Relaxed point defects in CrHf2N4 (Fd-3m)

Each is one defect in a periodic cell, named by the atoms that it adds and removes. Nearby atoms may have rearranged, and its site needn't be the most stable one. Unless it was free, the lattice is the bulk crystal's, which may come from another functional.

One N vacancy (Cr12Hf24N47, net moment 1 μB), relaxed in r2SCAN:
83
Lattice="8.7896 -4.3948 -4.3948 0 -8.7896 -8.7896 -13.1844 8.7896 -4.3948" pbc="T T T"
N -4.524 -4.366 -15.386
Cr -1.075 -5.514 -14.302
N 2.203 -8.765 -13.19
Hf -4.332 -4.459 -13.185
N -2.194 -4.404 -13.177
N -8.805 -2.161 -13.164
N -0.025 -6.581 -13.137
Hf 2.165 -6.536 -13.145
N -4.367 -2.203 -13.142
Cr -7.73 -3.259 -12.043
N 6.509 -10.963 -10.963
N 4.38 -8.769 -10.951
Hf 2.206 -8.734 -10.968
N 2.137 -6.57 -10.961
Hf -2.128 -4.36 -11.028
N -0.003 -4.375 -10.981
N -4.373 -4.347 -11.02
Hf -4.399 -2.249 -10.999
N -2.246 -2.207 -11.01
N -8.794 0.046 -10.97
Hf -6.601 -0.032 -10.997
Hf -0.085 -6.737 -10.942
N -2.238 -6.591 -10.869
N -6.606 -2.192 -10.947
N -4.45 0.15 -10.93
Cr 7.697 -9.869 -9.869
Cr 3.319 -5.512 -9.909
Cr -1.127 -1.114 -9.852
Hf 0.063 -4.396 -8.854
Hf -10.988 2.144 -8.863
N 2.211 -8.788 -8.788
Hf 4.358 -8.753 -8.753
N 6.577 -8.794 -8.794
N -0.129 -6.596 -8.761
N -2.184 -4.358 -8.802
N 2.2 -4.388 -8.799
N -4.433 -2.193 -8.778
Hf 2.267 -2.238 -8.755
N -6.58 -0.012 -8.796
Hf -4.369 -0.034 -8.776
N -2.191 -0.005 -8.765
N -4.306 2.103 -8.761
N -8.748 2.275 -8.765
N 4.39 -6.575 -8.743
Hf -2.294 -6.352 -8.7
N 0.022 -2.231 -8.742
Hf -2.189 2.216 -8.734
Cr 1.048 -7.696 -7.696
Cr -3.335 -3.253 -7.654
Cr -7.672 1.127 -7.696
N 6.571 -6.684 -6.684
Hf -4.48 2.243 -6.737
N 2.161 -6.615 -6.615
Hf 4.552 -6.554 -6.554
Hf 2.197 -4.468 -6.646
N 0.028 -4.353 -6.598
N -2.212 -2.157 -6.587
Hf -0.004 -2.209 -6.644
N 2.149 -2.22 -6.601
N -4.42 0.047 -6.581
N -0.038 0.012 -6.587
N -2.258 2.223 -6.57
N -6.633 2.316 -6.591
N -8.836 4.449 -6.576
N 4.436 -4.37 -6.515
Hf -2.23 0.04 -6.536
Cr 8.591 -6.407 -6.407
Hf -6.689 4.485 -6.352
Cr 3.268 -1.063 -5.509
N 2.299 -4.521 -4.521
Hf 4.257 -4.353 -4.353
Hf -2.206 -2.207 -4.427
N -2.185 -0.007 -4.407
Hf 0.025 0.013 -4.429
N -4.398 2.203 -4.375
N -6.579 4.383 -4.358
N 4.348 -2.181 -4.341
N -0.055 -2.14 -4.244
Cr 1.207 -3.383 -3.383
Cr -3.277 1.094 -3.267
N 0.089 0.028 -2.292
Hf 4.333 -2.175 -2.175
N 2.075 -2.121 -2.121
